Relaxed crystal structures

NdBiO2Cl2 (P4mm), relaxed in HSE06:
{"group": "P4mm", "cell": {"a": 3.964, "c": 7.109}, "sites": [["Nd", "1a", 0, 0, 0], ["Bi", "1b", 0.5, 0.5, 0.3431], ["O", "2c", 0.5, 0, 0.1835], ["Cl", "1a", 0, 0, 0.5657], ["Cl", "1b", 0.5, 0.5, 0.8384]]}

NdBiO3 (R3c), relaxed in HSE06:
{"group": "R3c", "cell": {"a": 6.286, "c": 15.47}, "sites": [["Nd", "6a", 0, 0, 0], ["Bi", "6a", 0, 0, 0.2087], ["O", "18b", 0.0406, 0.2792, 0.1192]]}

NdBi3O4Cl4 (Pmm2), relaxed in HSE06:
{"group": "Pmm2", "cell": {"a": 3.894, "b": 7.806, "c": 7.733}, "sites": [["Nd", "1a", 0, 0, 0], ["Bi", "1b", 0, 0.5, 0.0225], ["Bi", "2h", 0.5, 0.2465, 0.3335], ["O", "1c", 0.5, 0, 0.1791], ["O", "1d", 0.5, 0.5, 0.171], ["O", "2g", 0, 0.2575, 0.1743], ["Cl", "1a", 0, 0, 0.5168], ["Cl", "1b", 0, 0.5, 0.5146], ["Cl", "2h", 0.5, 0.2295, 0.8361]]}

NdBi3O4Cl4 (Pmm2), relaxed in r2SCAN:
{"group": "Pmm2", "cell": {"a": 3.925, "b": 7.855, "c": 7.393}, "sites": [["Nd", "1a", 0, 0, 0], ["Bi", "1b", 0, 0.5, 0.026], ["Bi", "2h", 0.5, 0.2467, 0.3506], ["O", "1c", 0.5, 0, 0.1887], ["O", "1d", 0.5, 0.5, 0.1832], ["O", "2g", 0, 0.256, 0.1853], ["Cl", "1a", 0, 0, 0.5461], ["Cl", "1b", 0, 0.5, 0.5387], ["Cl", "2h", 0.5, 0.2344, 0.8384]]}

NdBi2O4Cl (P4/mmm), relaxed in HSE06:
{"group": "P4/mmm", "cell": {"a": 3.915, "c": 9.119}, "sites": [["Nd", "1a", 0, 0, 0], ["Bi", "2h", 0.5, 0.5, 0.2789], ["O", "4i", 0, 0.5, 0.1614], ["Cl", "1b", 0, 0, 0.5]]}

Nd3BiO4Cl4 (Pmm2), relaxed in HSE06:
{"group": "Pmm2", "cell": {"a": 3.991, "b": 7.984, "c": 7.058}, "sites": [["Nd", "1a", 0, 0, 0], ["Nd", "2h", 0.5, 0.2477, 0.353], ["Bi", "1b", 0, 0.5, 0.0221], ["O", "1c", 0.5, 0, 0.1772], ["O", "1d", 0.5, 0.5, 0.1745], ["O", "2g", 0, 0.2572, 0.1759], ["Cl", "1a", 0, 0, 0.528], ["Cl", "1b", 0, 0.5, 0.5302], ["Cl", "2h", 0.5, 0.2317, 0.8005]]}
